Relaxed crystal structures

Ga7B3 (P-3m1), relaxed in r2SCAN:
{"group": "P-3m1", "cell": {"a": 2.858, "c": 20.899}, "sites": [["Ga", "1a", 0, 0, 0], ["Ga", "2c", 0, 0, 0.1265], ["Ga", "2d", "1/3", "2/3", 0.2416], ["Ga", "2d", "1/3", "2/3", 0.3688], ["B", "1b", 0, 0, 0.5], ["B", "2d", "1/3", "2/3", 0.4748]]}

Ga7B3 (P-3), relaxed in r2SCAN:
{"group": "P-3", "cell": {"a": 5.019, "c": 54.765}, "sites": [["B", "6g", 0.4506, 0.5495, 0.0131], ["B", "6g", 0.5276, 0.4724, 0.0436], ["B", "6g", 0.1389, 0.8612, 0.0325], ["B", "6g", 0.2166, 0.7836, 0.0624], ["Ga", "6g", 0.1641, 0.8363, 0.1002], ["Ga", "2d", "2/3", "1/3", 0.1211], ["Ga", "2c", 0, 0, 0.1703], ["Ga", "2d", "1/3", "2/3", 0.1696], ["Ga", "2d", "2/3", "1/3", 0.1668], ["Ga", "6g", 0.3407, 0.0062, 0.2127], ["Ga", "6g", 0.667, -0.0008, 0.2563], ["Ga", "2c", 0, 0, 0.3001], ["Ga", "2d", "1/3", "2/3", 0.3003], ["Ga", "2d", "2/3", "1/3", 0.3013], ["Ga", "6g", 0.3313, -0.0016, 0.345], ["Ga", "6g", 0.6665, 0.0003, 0.3893], ["Ga", "2c", 0, 0, 0.4335], ["Ga", "2d", "1/3", "2/3", 0.4333], ["Ga", "2d", "2/3", "1/3", 0.4331], ["Ga", "6g", 0.3343, 0.0008, 0.4778]]}

Ga7B3 (R-3m), relaxed in r2SCAN:
{"group": "R-3m", "cell": {"a": 5.162, "c": 176.285}, "sites": [["B", "18h", 0.551, 0.449, 0.004], ["B", "18h", 0.4761, 0.5239, 0.0135], ["B", "18h", 0.8576, 0.1424, 0.01], ["B", "18h", 0.7812, 0.2188, 0.0193], ["Ga", "18h", 0.8368, 0.1632, 0.031], ["Ga", "18h", 0.8333, 0.1667, 0.0572], ["Ga", "18h", 0.8333, 0.1667, 0.0719], ["Ga", "18h", 0.8333, 0.1667, 0.098], ["Ga", "18h", 0.8333, 0.1667, 0.1128], ["Ga", "18h", 0.8333, 0.1667, 0.1389], ["Ga", "18h", 0.8333, 0.1667, 0.1536], ["Ga", "6c", 0, 0, 0.3704], ["Ga", "6c", 0, 0, 0.3844], ["Ga", "6c", 0, 0, 0.4112], ["Ga", "6c", 0, 0, 0.4253], ["Ga", "6c", 0, 0, 0.4521], ["Ga", "6c", 0, 0, 0.4662], ["Ga", "6c", 0, 0, 0.493]]}

Ga (P6/mmm), relaxed in r2SCAN:
{"group": "P6/mmm", "cell": {"a": 5.288, "c": 7.053}, "sites": [["Ga", "6i", 0.5, 0, 0.3151], ["Ga", "2e", 0, 0, 0.1764]]}

Ga7B3 (C2/m), relaxed in r2SCAN:
{"group": "C2/m", "cell": {"a": 7.923, "b": 4.784, "c": 69.09, "beta": 89.49}, "sites": [["B", "4i", 0.4548, 0, 0.0108], ["B", "8j", 0.2714, 0.1795, 0.0107], ["B", "4i", 0.5322, 0, 0.0345], ["B", "8j", 0.2306, 0.2959, 0.0353], ["B", "4i", 0.1313, 0, 0.0262], ["B", "8j", 0.4323, 0.2955, 0.026], ["B", "4i", 0.2073, 0, 0.0504], ["B", "8j", 0.3937, 0.1791, 0.05], ["Ga", "4i", 0.2341, 0, 0.0979], ["Ga", "8j", 0.5003, 0.2555, 0.0776], ["Ga", "4i", 0.6825, 0, 0.1155], ["Ga", "4i", 0.3854, 0, 0.1304], ["Ga", "4i", 0.869, 0, 0.149], ["Ga", "4i", 0.1755, 0, 0.1597], ["Ga", "4i", 0.6774, 0, 0.1806], ["Ga", "4i", 0.3674, 0, 0.1907], ["Ga", "4i", 0.8671, 0, 0.2118], ["Ga", "4i", 0.1752, 0, 0.2221], ["Ga", "4i", 0.6741, 0, 0.2433], ["Ga", "4i", 0.3642, 0, 0.2535], ["Ga", "4i", 0.8627, 0, 0.2746], ["Ga", "4i", 0.171, 0, 0.2849], ["Ga", "4i", 0.6694, 0, 0.306], ["Ga", "4i", 0.3593, 0, 0.3163], ["Ga", "4i", 0.858, 0, 0.3375], ["Ga", "4i", 0.1664, 0, 0.3479], ["Ga", "4i", 0.6646, 0, 0.3689], ["Ga", "4i", 0.3546, 0, 0.3793], ["Ga", "4i", 0.853, 0, 0.4004], ["Ga", "4i", 0.1615, 0, 0.4107], ["Ga", "4i", 0.6599, 0, 0.4319], ["Ga", "4i", 0.3497, 0, 0.4422], ["Ga", "4i", 0.8482, 0, 0.4633], ["Ga", "4i", 0.1566, 0, 0.4737], ["Ga", "4i", 0.655, 0, 0.4948]]}

Ga7B3 (C2/m), relaxed in r2SCAN:
{"group": "C2/m", "cell": {"a": 7.891, "b": 4.751, "c": 69.891, "beta": 87.03}, "sites": [["B", "4i", 0.4502, 0, 0.0107], ["B", "8j", 0.2668, 0.1794, 0.0106], ["B", "4i", 0.5173, 0, 0.0348], ["B", "8j", 0.2156, 0.2955, 0.0347], ["B", "4i", 0.1192, 0, 0.0256], ["B", "8j", 0.4215, 0.2944, 0.0257], ["B", "4i", 0.1849, 0, 0.0499], ["B", "8j", 0.372, 0.1823, 0.0501], ["Ga", "4i", 0.9523, 0, 0.0682], ["Ga", "4i", 0.2156, 0, 0.0882], ["Ga", "4i", 0.8042, 0, 0.1015], ["Ga", "4i", 0.4857, 0, 0.1145], ["Ga", "4i", 0.9581, 0, 0.1336], ["Ga", "4i", 0.2631, 0, 0.1449], ["Ga", "4i", 0.7593, 0, 0.1649], ["Ga", "4i", 0.4442, 0, 0.1758], ["Ga", "4i", 0.9351, 0, 0.1962], ["Ga", "4i", 0.2397, 0, 0.2069], ["Ga", "4i", 0.7303, 0, 0.2276], ["Ga", "4i", 0.4158, 0, 0.238], ["Ga", "4i", 0.9064, 0, 0.2588], ["Ga", "4i", 0.2112, 0, 0.2692], ["Ga", "4i", 0.7012, 0, 0.2901], ["Ga", "4i", 0.3867, 0, 0.3005], ["Ga", "4i", 0.8782, 0, 0.3213], ["Ga", "4i", 0.1826, 0, 0.3318], ["Ga", "4i", 0.6728, 0, 0.3526], ["Ga", "4i", 0.3582, 0, 0.363], ["Ga", "4i", 0.8491, 0, 0.3838], ["Ga", "4i", 0.1538, 0, 0.3943], ["Ga", "4i", 0.6443, 0, 0.415], ["Ga", "4i", 0.3298, 0, 0.4256], ["Ga", "4i", 0.817, 0, 0.4464], ["Ga", "4i", 0.1215, 0, 0.4568], ["Ga", "4i", 0.6048, 0, 0.4766], ["Ga", "4i", 0.2919, 0, 0.4885]]}

Ga7B3 (P21/m), relaxed in r2SCAN:
{"group": "P2_1/m", "cell": {"a": 4.749, "b": 4.647, "c": 59.457, "beta": 87.66}, "sites": [["B", "2e", 0.561, 0.25, 0.0309], ["B", "2e", 0.894, 0.25, 0.0297], ["B", "4f", 0.4007, 0.0692, 0.0101], ["B", "4f", 0.0646, 0.0694, 0.0511], ["B", "2e", 0.3793, 0.25, 0.0558], ["B", "2e", 0.0938, 0.25, 0.0044], ["B", "4f", 0.0792, 0.5533, 0.0217], ["B", "4f", 0.3838, 0.5664, 0.0384], ["Ga", "2e", 1.0271, 0.75, 0.0775], ["Ga", "2e", 0.7104, 0.25, 0.0771], ["Ga", "2e", 0.2813, 0.75, 0.1143], ["Ga", "2e", 0.6151, 0.25, 0.1182], ["Ga", "2e", 0.7783, 0.75, 0.1394], ["Ga", "2e", 1.1041, 0.25, 0.1389], ["Ga", "2e", 0.5671, 0.75, 0.1789], ["Ga", "2e", 0.2578, 0.25, 0.1788], ["Ga", "2e", 1.0566, 0.75, 0.2014], ["Ga", "2e", 0.7458, 0.25, 0.2011], ["Ga", "2e", 0.2272, 0.75, 0.241], ["Ga", "2e", 0.5373, 0.25, 0.2409], ["Ga", "2e", 0.7152, 0.75, 0.2634], ["Ga", "2e", 1.0256, 0.25, 0.2634], ["Ga", "2e", 0.5057, 0.75, 0.3031], ["Ga", "2e", 0.1959, 0.25, 0.3031], ["Ga", "2e", 0.9945, 0.75, 0.3254], ["Ga", "2e", 0.6844, 0.25, 0.3253], ["Ga", "2e", 0.1638, 0.75, 0.3651], ["Ga", "2e", 0.4737, 0.25, 0.3651], ["Ga", "2e", 0.6523, 0.75, 0.3873], ["Ga", "2e", 0.9624, 0.25, 0.3873], ["Ga", "2e", 0.4421, 0.75, 0.427], ["Ga", "2e", 0.1328, 0.25, 0.4271], ["Ga", "2e", 0.9306, 0.75, 0.4492], ["Ga", "2e", 0.6215, 0.25, 0.4492], ["Ga", "2e", 0.1006, 0.75, 0.4889], ["Ga", "2e", 0.4107, 0.25, 0.4889]]}

Ga9B4 (C2/m), no spin, relaxed in r2SCAN:
{"group": "C2/m", "cell": {"a": 7.885, "b": 4.771, "c": 67.338, "beta": 87.61}, "sites": [["B", "4i", 0.4511, 0, 0.0111], ["B", "8j", 0.2676, 0.179, 0.0109], ["B", "4i", 0.5204, 0, 0.0361], ["B", "8j", 0.2184, 0.2948, 0.036], ["B", "4i", 0.1211, 0, 0.0265], ["B", "8j", 0.4237, 0.2936, 0.0267], ["B", "4i", 0.1889, 0, 0.0517], ["B", "8j", 0.3762, 0.1818, 0.052], ["Ga", "4i", 0.9574, 0, 0.0707], ["Ga", "4i", 0.2194, 0, 0.0918], ["Ga", "4i", 0.8106, 0, 0.1051], ["Ga", "4i", 0.4914, 0, 0.1184], ["Ga", "4i", 0.9683, 0, 0.1384], ["Ga", "4i", 0.2746, 0, 0.1502], ["Ga", "4i", 0.7728, 0, 0.1709], ["Ga", "4i", 0.4584, 0, 0.1822], ["Ga", "4i", 0.9501, 0, 0.2034], ["Ga", "4i", 0.2561, 0, 0.2143], ["Ga", "4i", 0.7481, 0, 0.2357], ["Ga", "4i", 0.4349, 0, 0.2466], ["Ga", "4i", 0.9272, 0, 0.268], ["Ga", "4i", 0.2332, 0, 0.2788], ["Ga", "4i", 0.725, 0, 0.3004], ["Ga", "4i", 0.4113, 0, 0.3111], ["Ga", "4i", 0.9032, 0, 0.3328], ["Ga", "4i", 0.2096, 0, 0.3435], ["Ga", "4i", 0.7016, 0, 0.3652], ["Ga", "4i", 0.3876, 0, 0.3759], ["Ga", "4i", 0.8805, 0, 0.3975], ["Ga", "4i", 0.1864, 0, 0.4083], ["Ga", "4i", 0.6794, 0, 0.4298], ["Ga", "4i", 0.3657, 0, 0.4406], ["Ga", "4i", 0.8581, 0, 0.4622], ["Ga", "4i", 0.1642, 0, 0.473], ["Ga", "4i", 0.6568, 0, 0.4946]]}

Ga7B3 (C2/m), relaxed in r2SCAN:
{"group": "C2/m", "cell": {"a": 8.142, "b": 4.737, "c": 69.199, "beta": 92.65}, "sites": [["B", "4i", 0.7341, 0, 0.05], ["B", "4i", 0.9415, 0, 0.0092], ["B", "8j", 0.6728, 0.1766, 0.0289], ["B", "8j", 1.0006, 0.1759, 0.0301], ["B", "4i", 0.9445, 0, 0.0513], ["B", "4i", 0.7292, 0, 0.0079], ["B", "8j", 0.8351, 0.2987, 0.0163], ["B", "8j", 0.839, 0.3091, 0.0425], ["Ga", "4i", 0.5344, 0, 0.0671], ["Ga", "4i", 1.0228, 0, 0.0817], ["Ga", "4i", 0.4491, 0, 0.1023], ["Ga", "4i", 0.1578, 0, 0.1147], ["Ga", "4i", 0.6548, 0, 0.1333], ["Ga", "4i", 0.965, 0, 0.1441], ["Ga", "4i", 0.4752, 0, 0.1642], ["Ga", "4i", 0.1746, 0, 0.1751], ["Ga", "4i", 0.6783, 0, 0.1955], ["Ga", "4i", 0.9896, 0, 0.2059], ["Ga", "4i", 0.498, 0, 0.2268], ["Ga", "4i", 0.1953, 0, 0.2373], ["Ga", "4i", 0.7027, 0, 0.2582], ["Ga", "4i", 0.014, 0, 0.2685], ["Ga", "4i", 0.5224, 0, 0.2896], ["Ga", "4i", 0.219, 0, 0.2999], ["Ga", "4i", 0.7277, 0, 0.3209], ["Ga", "4i", 0.0389, 0, 0.3312], ["Ga", "4i", 0.5469, 0, 0.3523], ["Ga", "4i", 0.2437, 0, 0.3626], ["Ga", "4i", 0.7522, 0, 0.3837], ["Ga", "4i", 0.0632, 0, 0.394], ["Ga", "4i", 0.5724, 0, 0.415], ["Ga", "4i", 0.269, 0, 0.4253], ["Ga", "4i", 0.7734, 0, 0.4464], ["Ga", "4i", 0.0843, 0, 0.4565], ["Ga", "4i", 0.5856, 0, 0.4766], ["Ga", "4i", 0.2852, 0, 0.488]]}

Ga7B3 (Fm-3), relaxed in r2SCAN:
{"group": "Fm-3", "cell": {"a": 13.568}, "sites": [["B", "48h", 0, 0.065, 0.1071], ["Ga", "48h", 0, 0.1543, 0.2411], ["Ga", "32f", 0.1778, 0.1778, 0.1778], ["Ga", "32f", 0.3989, 0.3989, 0.3989]]}

Ga7B3 (Im-3), relaxed in r2SCAN:
{"group": "Im-3", "cell": {"a": 10.74}, "sites": [["B", "24g", 0, 0.081, 0.1327], ["Ga", "24g", 0, 0.1519, 0.3179], ["Ga", "24g", 0, 0.3798, 0.2042], ["Ga", "8c", 0.25, 0.25, 0.25]]}

Ga7B3 (P-1), relaxed in r2SCAN:
{"group": "P-1", "cell": {"a": 4.804, "b": 4.648, "c": 59.115, "alpha": 87.73, "beta": 89.88, "gamma": 89.79}, "sites": [["B", "2i", 0.5763, 0.2341, 0.0311], ["B", "2i", 0.9073, 0.2359, 0.0297], ["B", "2i", 0.4052, 0.0644, 0.0101], ["B", "2i", 0.4049, 0.4255, 0.0101], ["B", "2i", 0.0893, 0.0451, 0.0511], ["B", "2i", 0.0881, 0.4054, 0.051], ["B", "2i", 0.4037, 0.2222, 0.0562], ["B", "2i", 0.0973, 0.2485, 0.0043], ["B", "2i", 0.0905, 0.5425, 0.0217], ["B", "2i", 0.0917, 0.9372, 0.0217], ["B", "2i", 0.3999, 0.5469, 0.0385], ["B", "2i", 0.401, 0.9145, 0.0385], ["Ga", "2i", 0.0471, 0.7125, 0.0766], ["Ga", "2i", 0.7413, 0.2122, 0.0779], ["Ga", "2i", 0.8626, 0.1911, 0.1187], ["Ga", "2i", 0.1893, 0.6844, 0.1168], ["Ga", "2i", 0.6815, 0.6853, 0.1395], ["Ga", "2i", 0.3522, 0.1732, 0.1397], ["Ga", "2i", 0.759, 0.5681, 0.1808], ["Ga", "2i", 0.2599, 0.2525, 0.1807], ["Ga", "2i", 0.7602, 0.0568, 0.2027], ["Ga", "2i", 0.2552, 0.7422, 0.2027], ["Ga", "2i", 0.7577, 0.2253, 0.2426], ["Ga", "2i", 0.2574, 0.5342, 0.2426], ["Ga", "2i", 0.7555, 0.7139, 0.2647], ["Ga", "2i", 0.2561, 0.0233, 0.2647], ["Ga", "2i", 0.7555, 0.5006, 0.3046], ["Ga", "2i", 0.2554, 0.1962, 0.3045], ["Ga", "2i", 0.7543, 0.99, 0.3264], ["Ga", "2i", 0.2545, 0.6847, 0.3264], ["Ga", "2i", 0.7534, 0.1658, 0.3663], ["Ga", "2i", 0.2537, 0.4691, 0.3663], ["Ga", "2i", 0.7531, 0.6548, 0.388], ["Ga", "2i", 0.2525, 0.9583, 0.388], ["Ga", "2i", 0.7515, 0.4376, 0.4278], ["Ga", "2i", 0.252, 0.1346, 0.4278], ["Ga", "2i", 0.7512, 0.9267, 0.4494], ["Ga", "2i", 0.2512, 0.6239, 0.4494], ["Ga", "2i", 0.7504, 0.1039, 0.4893], ["Ga", "2i", 0.25, 0.4068, 0.4892]]}

Ga7B3 (P21/m), relaxed in r2SCAN:
{"group": "P2_1/m", "cell": {"a": 4.819, "b": 4.687, "c": 59.909, "beta": 92.22}, "sites": [["Ga", "2e", 0.0028, 0.25, 0.1973], ["Ga", "2e", 0.023, 0.25, 0.239], ["Ga", "2e", 0.0646, 0.25, 0.3219], ["Ga", "2e", 0.0742, 0.25, 0.3636], ["Ga", "2e", 0.2451, 0.25, 0.6365], ["Ga", "2e", 0.2501, 0.25, 0.6781], ["Ga", "2e", 0.2924, 0.25, 0.761], ["Ga", "2e", 0.3126, 0.25, 0.8027], ["Ga", "2e", 0.3522, 0.25, 0.8856], ["Ga", "2e", 0.3723, 0.25, 0.9274], ["Ga", "2e", 0.4126, 0.25, 0.0103], ["Ga", "2e", 0.4325, 0.25, 0.0521], ["Ga", "2e", 0.4725, 0.25, 0.1349], ["Ga", "2e", 0.4928, 0.25, 0.1767], ["Ga", "2e", 0.5329, 0.25, 0.2596], ["Ga", "2e", 0.5543, 0.25, 0.3014], ["Ga", "2e", 0.5775, 0.25, 0.3833], ["Ga", "2e", 0.5857, 0.25, 0.5753], ["Ga", "2e", 0.718, 0.25, 0.4234], ["Ga", "2e", 0.7419, 0.25, 0.6149], ["Ga", "2e", 0.76, 0.25, 0.6987], ["Ga", "2e", 0.7826, 0.25, 0.7404], ["Ga", "2e", 0.8226, 0.25, 0.8233], ["Ga", "2e", 0.8424, 0.25, 0.8651], ["Ga", "2e", 0.8822, 0.25, 0.948], ["Ga", "2e", 0.9026, 0.25, 0.9897], ["Ga", "2e", 0.9424, 0.25, 0.0726], ["Ga", "2e", 0.9626, 0.25, 0.1144], ["B", "2e", 0.0682, 0.25, 0.4446], ["B", "2e", 0.4001, 0.25, 0.4958], ["B", "2e", 0.5778, 0.25, 0.4708], ["B", "2e", 0.908, 0.25, 0.4694], ["B", "4f", 0.081, 0.566, 0.4621], ["B", "4f", 0.09, 0.0702, 0.4901], ["B", "4f", 0.3853, 0.0707, 0.4497], ["B", "4f", 0.3977, 0.5517, 0.4787]]}

Ga (Cmcm), relaxed in r2SCAN:
{"group": "Cmcm", "cell": {"a": 7.627, "b": 4.63, "c": 4.536}, "sites": [["Ga", "8g", 0.1629, 0.1684, 0.25]]}

Ga7B3 (C2/m), relaxed in r2SCAN:
{"group": "C2/m", "cell": {"a": 120.49, "b": 4.622, "c": 4.807, "beta": 90.09}, "sites": [["Ga", "4i", 0.0099, 0, 0.0878], ["Ga", "4i", 0.0208, 0, 0.5895], ["Ga", "4i", 0.0415, 0, 0.5894], ["Ga", "4i", 0.052, 0, 0.0914], ["Ga", "4i", 0.0727, 0, 0.0928], ["Ga", "4i", 0.0832, 0, 0.5925], ["Ga", "4i", 0.1039, 0, 0.5941], ["Ga", "4i", 0.1143, 0, 0.0944], ["Ga", "4i", 0.135, 0, 0.0957], ["Ga", "4i", 0.1454, 0, 0.5974], ["Ga", "4i", 0.1661, 0, 0.5989], ["Ga", "4i", 0.1762, 0, 0.1023], ["Ga", "4i", 0.197, 0, 0.1098], ["Ga", "4i", 0.2079, 0, 0.6238], ["Ga", "4i", 0.2877, 0, 0.055], ["Ga", "4i", 0.3016, 0, 0.5666], ["Ga", "4i", 0.3225, 0, 0.5737], ["Ga", "4i", 0.3336, 0, 0.0794], ["Ga", "4i", 0.3544, 0, 0.0846], ["Ga", "4i", 0.3649, 0, 0.5848], ["Ga", "4i", 0.3857, 0, 0.5855], ["Ga", "4i", 0.3961, 0, 0.0855], ["Ga", "4i", 0.4168, 0, 0.0866], ["Ga", "4i", 0.4273, 0, 0.5874], ["Ga", "4i", 0.448, 0, 0.5875], ["Ga", "4i", 0.4585, 0, 0.0862], ["Ga", "4i", 0.4792, 0, 0.088], ["Ga", "4i", 0.4901, 0, 0.5871], ["B", "4i", 0.2224, 0, 0.396], ["B", "4i", 0.2347, 0, 0.5748], ["B", "4i", 0.2353, 0, 0.9067], ["B", "4i", 0.2479, 0, 0.0964], ["B", "8j", 0.2253, 0.1845, 0.0886], ["B", "8j", 0.2311, 0.3163, 0.4002], ["B", "8j", 0.2394, 0.3036, 0.0915], ["B", "8j", 0.245, 0.1809, 0.4058]]}

Ga7B3 (R-3), relaxed in r2SCAN:
{"group": "R-3", "cell": {"a": 8.751, "c": 58.942}, "sites": [["Ga", "6c", 0, 0, 0.0808], ["Ga", "6c", 0, 0, 0.1249], ["Ga", "6c", 0, 0, 0.1983], ["Ga", "6c", 0, 0, 0.3062], ["Ga", "18f", 0.0023, 0.4898, 0.4481], ["Ga", "18f", 0.0038, 0.5005, 0.9576], ["Ga", "18f", 0.0034, 0.713, 0.5862], ["Ga", "18f", 0.0113, 0.5201, 0.1179], ["Ga", "18f", 0.0143, 0.3084, 0.5864], ["Ga", "18f", 0.0139, 0.5098, 0.6183], ["Ga", "18f", 0.0179, 0.8103, 0.8405], ["Ga", "18f", 0.0946, 0.1933, 0.6503], ["B", "18f", 0.0498, 0.9157, 0.477], ["B", "18f", 0.0664, 0.9316, 0.9772], ["B", "18f", 0.0785, 0.8628, 0.5052], ["B", "18f", 0.1069, 0.8905, 0.0054]]}
